Relaxed crystal structures

Tl6Se3I (P21/m), relaxed in r2SCAN+rVV10:
{"group": "P2_1/m", "cell": {"a": 11.715, "b": 4.348, "c": 13.233, "beta": 101.64}, "sites": [["Tl", "2e", -0.0093, 0.25, 0.3841], ["Tl", "2e", 0.1308, 0.25, 0.9815], ["Tl", "2e", 0.3438, 0.25, 0.5491], ["Tl", "2e", 0.6097, 0.25, 0.9152], ["Tl", "2e", 0.7097, 0.25, 0.2386], ["Tl", "2e", 0.8265, 0.25, 0.7733], ["Se", "2e", 0.3606, 0.25, 0.9125], ["Se", "2e", 0.8416, 0.25, 0.5472], ["Se", "2e", 0.966, 0.25, 0.1635], ["I", "2e", 0.4223, 0.25, 0.3202]]}

Ca3YSe3I (Pm-3m), relaxed in r2SCAN+rVV10:
{"group": "Pm-3m", "cell": {"a": 5.926}, "sites": [["Y", "1a", 0, 0, 0], ["Ca", "3c", 0, 0.5, 0.5], ["Se", "3d", 0.5, 0, 0], ["I", "1b", 0.5, 0.5, 0.5]]}

La4Se4I (I4/m), relaxed in r2SCAN+rVV10:
{"group": "I4/m", "cell": {"a": 9.792, "c": 6.004}, "sites": [["La", "8h", 0.1847, 0.3909, 0], ["Se", "8h", 0.3013, 0.1046, 0], ["I", "2b", 0, 0, 0.5]]}

La4Se4I (I4/m), relaxed in r2SCAN:
{"group": "I4/m", "cell": {"a": 9.86, "c": 6.03}, "sites": [["La", "8h", 0.1844, 0.3898, 0], ["Se", "8h", 0.3043, 0.1055, 0], ["I", "2b", 0, 0, 0.5]]}

Ca2Y3Se4I2 (P-3m1), relaxed in r2SCAN+rVV10:
{"group": "P-3m1", "cell": {"a": 4.15, "c": 20.459}, "sites": [["Y", "1a", 0, 0, 0], ["Se", "2d", "1/3", "2/3", 0.0785], ["Y", "2d", "2/3", "1/3", 0.1553], ["Se", "2c", 0, 0, 0.2378], ["Ca", "2d", "1/3", "2/3", 0.3209], ["I", "2d", "2/3", "1/3", 0.4143]]}

CaSc4Se4I2 (P-3m1), relaxed in r2SCAN+rVV10:
{"group": "P-3m1", "cell": {"a": 3.966, "c": 19.7}, "sites": [["Ca", "1a", 0, 0, 0], ["Se", "2d", "1/3", "2/3", 0.0898], ["Sc", "2d", "2/3", "1/3", 0.1719], ["Se", "2c", 0, 0, 0.2441], ["Sc", "2d", "1/3", "2/3", 0.3144], ["I", "2d", "2/3", "1/3", 0.4106]]}

Sr2LaY2Se4I2 (P-3m1), relaxed in r2SCAN+rVV10:
{"group": "P-3m1", "cell": {"a": 4.267, "c": 21.115}, "sites": [["La", "1a", 0, 0, 0], ["Se", "2d", "1/3", "2/3", 0.0853], ["Y", "2d", "2/3", "1/3", 0.1553], ["Se", "2c", 0, 0, 0.2336], ["Sr", "2d", "1/3", "2/3", 0.3212], ["I", "2d", "2/3", "1/3", 0.4179]]}

Ca3LaY2Se2S3I2 (R3m), relaxed in r2SCAN+rVV10:
{"group": "R3m", "cell": {"a": 4.091, "c": 71.751}, "sites": [["I", "3a", 0, 0, 0], ["Ca", "3a", 0, 0, 0.6936], ["S", "3a", 0, 0, 0.3827], ["Y", "3a", 0, 0, 0.0714], ["Se", "3a", 0, 0, 0.7601], ["La", "3a", 0, 0, 0.4532], ["Se", "3a", 0, 0, 0.1464], ["Y", "3a", 0, 0, 0.8351], ["S", "3a", 0, 0, 0.5237], ["Ca", "3a", 0, 0, 0.213], ["S", "3a", 0, 0, 0.9019], ["Ca", "3a", 0, 0, 0.591], ["I", "3a", 0, 0, 0.2847]]}

Sr2LaY2Se4I2 (P3m1), relaxed in r2SCAN+rVV10:
{"group": "P3m1", "cell": {"a": 4.277, "c": 21.048}, "sites": [["I", "1b", "1/3", "2/3", 0.0823], ["Sr", "1c", "2/3", "1/3", 0.1794], ["Se", "1a", 0, 0, 0.2666], ["La", "1b", "1/3", "2/3", 0.3539], ["Se", "1c", "2/3", "1/3", 0.4372], ["Y", "1a", 0, 0, 0.5087], ["Se", "1b", "1/3", "2/3", 0.5838], ["Y", "1c", "2/3", "1/3", 0.6558], ["Se", "1a", 0, 0, 0.7332], ["Sr", "1b", "1/3", "2/3", 0.8212], ["I", "1c", "2/3", "1/3", 0.9178]]}

Sr2LaY2Se4I2 (R-3m), relaxed in r2SCAN+rVV10:
{"group": "R-3m", "cell": {"a": 4.267, "c": 63.25}, "sites": [["La", "3a", 0, 0, 0], ["Se", "6c", 0, 0, 0.3618], ["Y", "6c", 0, 0, 0.7186], ["Se", "6c", 0, 0, 0.078], ["Sr", "6c", 0, 0, 0.4406], ["I", "6c", 0, 0, 0.8062]]}

Sr2LaY2Se4I2 (I4mm), relaxed in r2SCAN+rVV10:
{"group": "I4mm", "cell": {"a": 4.169, "c": 38.7}, "sites": [["Sr", "2a", 0, 0, 0], ["I", "2a", 0, 0, 0.5489], ["Sr", "2a", 0, 0, 0.6361], ["Se", "2a", 0, 0, 0.1423], ["Y", "2a", 0, 0, 0.2166], ["Se", "2a", 0, 0, 0.7165], ["Y", "2a", 0, 0, 0.7931], ["Se", "2a", 0, 0, 0.2885], ["La", "2a", 0, 0, 0.3644], ["Se", "2a", 0, 0, 0.8696], ["I", "2a", 0, 0, 0.4524]]}
